Computed properties of K2CdZrO4 (I-4)

This crystal was derived from K2CdTiO4 (I-4; itself a constructed crystal) by replacing Ti by Zr.

Structure relaxed by r2SCAN in our DFT code. Also run on that structure: G0W0@HSE06 (VASP). Relaxed separately: PBEsol (our DFT code) and the machine-learned potential MACE-MPA-0.

Computing times, on virtual CPUs of a shared AMD EPYC server
Method | k-points | One run
r2SCAN (our DFT code) | 6×6×6 | 60 s on 1 CPU
PBEsol (our DFT code) | 6×6×6 | 28 s on 1 CPU
r2SCAN+D3(BJ)-ATM (our DFT code) | 6×6×6 | 28 s on 1 CPU
HSE06 (our DFT code) | 3×3×3 | 29 s on 1 CPU
DD-r2SCANH (our DFT code) | 3×3×3 | 47 s on 1 CPU
G0W0@HSE06 (VASP) | 2×2×2 | not given
G0W0+BSE (VASP) | 5×5×5 | not given
MACE-MPA-0 | n/a | under 1 s on 1 CPU
One run is the wall time to compute the 8-atom cell from scratch, at fixed geometry with those k-points, plus any analysis of its bands, orbitals and charges, which differs between methods. One run of DD-r2SCANH (our DFT code) leaves out the run for its permittivity. The time of a method with +BSE in its name includes its semilocal bands and screening, but not the run whose gap it borrows.

The G0W0@HSE06 gap is rough, as its basis and k-mesh aren't fully converged.

The crystal is tetragonal (I-4). Its primitive cell in POSCAR format:
K2CdZrO4
1.0
-3.0061 3.0061 4.1139
3.0061 -3.0061 4.1139
3.0061 3.0061 -4.1139
O K Zr Cd
4 2 1 1
Direct
0.4583 0.8986 0.1104
0.1014 0.2118 0.5597
0.7882 0.3479 0.8896
0.6521 0.5417 0.4403
0 0 0
0.25 0.75 0.5
0.75 0.25 0.5
0.5 0.5 0

K has 4 O at 2.63 to 2.81 Å; Zr has 4 O at 1.97 Å; Cd has 4 O at 2.18 Å.

Property | r2SCAN | G0W0@HSE06 | PBEsol | MACE-MPA-0
Band gap (eV) | 3.20 | 4.85 | 2.69 | n/a
Formation energy (eV/atom) | −2.258 | n/a | −2.089 | −2.180
Volume per atom (Å³) | 18.59 | n/a | 18.57 | 19.95
Mean static permittivity | 9.1 | n/a | 8.7 | n/a
Bulk modulus (GPa) | n/a | n/a | 39 | 25
Harmonic-mean electron mass (m_e) | 0.582 | n/a | 0.573 | n/a
Long-wavelength refractive index | 1.75 | n/a | 1.81 | n/a
Shear modulus (GPa) | n/a | n/a | 11 | 9

In r2SCAN the gap is indirect; the valence edge is mainly O p; the conduction edge is mainly K s and O s. Excitons were added by the Bethe-Salpeter equation (G0W0+BSE, in VASP), on r2SCAN bands moved rigidly to the gap of G0W0@HSE06. In tests, such excitons' binding energies lay 10 to 90% above those of published calculations. The ions are held still. In a polar crystal their screening weakens the real binding, at times severalfold if it is well under 1 eV. The equation's k-mesh and limited bands can put its refractive index 5% off, or 10% near the absorption edge. Too narrow a borrowed gap puts the excitons too low by as much, and an index too high. In G0W0+BSE, the lowest direct exciton's binding energy is 0.83 eV, the lowest bright exciton's energy is 4.48 eV and the mean refractive index at 589 nm is 1.83. The binding energy counts from the smallest direct gap, and that exciton is bright.

At 0 K, r2SCAN finds no imaginary vibration at the zone centre.